Relaxed crystal structures

Hf3Mo4S14 (P312), relaxed in r2SCAN+rVV10:
{"group": "P312", "cell": {"a": 6.324, "c": 12.63}, "sites": [["Mo", "1a", 0, 0, 0], ["Mo", "3j", 0.5001, 0.4999, 0], ["S", "2i", "2/3", "1/3", 0.1238], ["S", "6l", 0.1675, 0.3334, 0.1233], ["Hf", "1b", 0, 0, 0.5], ["Hf", "1d", "1/3", "2/3", 0.5], ["Hf", "1f", "2/3", "1/3", 0.5], ["S", "6l", 0.3337, 0.0004, 0.3869]]}

WMoS4 (P-3m1), relaxed in r2SCAN+rVV10:
{"group": "P-3m1", "cell": {"a": 3.172, "c": 24.927}, "sites": [["Mo", "2d", "1/3", "2/3", 0.1247], ["W", "2d", "1/3", "2/3", 0.6253], ["S", "2d", "1/3", "2/3", 0.9377], ["S", "2d", "1/3", "2/3", 0.8128], ["S", "2d", "1/3", "2/3", 0.3121], ["S", "2d", "1/3", "2/3", 0.4374]]}

WMoSeS3 (P3m1), relaxed in r2SCAN+rVV10:
{"group": "P3m1", "cell": {"a": 3.203, "c": 25.255}, "sites": [["Mo", "1b", "1/3", "2/3", 0], ["Mo", "1c", "2/3", "1/3", 0.2452], ["W", "1b", "1/3", "2/3", 0.491], ["W", "1c", "2/3", "1/3", 0.7459], ["S", "1c", "2/3", "1/3", 0.0612], ["S", "1c", "2/3", "1/3", 0.9388], ["S", "1b", "1/3", "2/3", 0.184], ["S", "1b", "1/3", "2/3", 0.3064], ["S", "1c", "2/3", "1/3", 0.4295], ["S", "1c", "2/3", "1/3", 0.5524], ["Se", "1b", "1/3", "2/3", 0.6785], ["Se", "1b", "1/3", "2/3", 0.8132]]}

WMoS4 (P-6), relaxed in r2SCAN+rVV10:
{"group": "P-6", "cell": {"a": 8.389, "c": 12.989}, "sites": [["Mo", "1a", 0, 0, 0], ["Mo", "3j", 0.1435, 0.4289, 0], ["Mo", "3j", 0.8567, 0.572, 0], ["S", "2h", "1/3", "2/3", 0.1202], ["S", "6l", 0.4769, 0.0945, 0.1195], ["S", "6l", 0.1902, 0.2375, 0.12], ["W", "1d", "1/3", "2/3", 0.5], ["W", "3k", 0.7621, 0.8101, 0.5], ["W", "3k", 0.9053, 0.5235, 0.5], ["S", "2g", 0, 0, 0.3794], ["S", "6l", 0.4279, 0.1435, 0.38], ["S", "6l", 0.5709, 0.8569, 0.3795]]}

WMoS4 (P-3m1), relaxed in r2SCAN+rVV10:
{"group": "P-3m1", "cell": {"a": 3.172, "c": 49.847}, "sites": [["Mo", "2d", "1/3", "2/3", 0.0624], ["Mo", "2d", "1/3", "2/3", 0.8129], ["W", "2d", "1/3", "2/3", 0.3121], ["W", "2d", "1/3", "2/3", 0.5626], ["S", "2d", "1/3", "2/3", 0.9689], ["S", "2d", "1/3", "2/3", 0.9064], ["S", "2d", "1/3", "2/3", 0.1559], ["S", "2d", "1/3", "2/3", 0.2183], ["S", "2d", "1/3", "2/3", 0.7192], ["S", "2d", "1/3", "2/3", 0.6565], ["S", "2d", "1/3", "2/3", 0.406], ["S", "2d", "1/3", "2/3", 0.4687]]}

WMoS4 (R-3m), relaxed in r2SCAN+rVV10:
{"group": "R-3m", "cell": {"a": 3.174, "c": 75.211}, "sites": [["Mo", "6c", 0, 0, 0.0416], ["W", "6c", 0, 0, 0.1252], ["S", "6c", 0, 0, 0.3543], ["S", "6c", 0, 0, 0.3956], ["S", "6c", 0, 0, 0.7711], ["S", "6c", 0, 0, 0.8126]]}
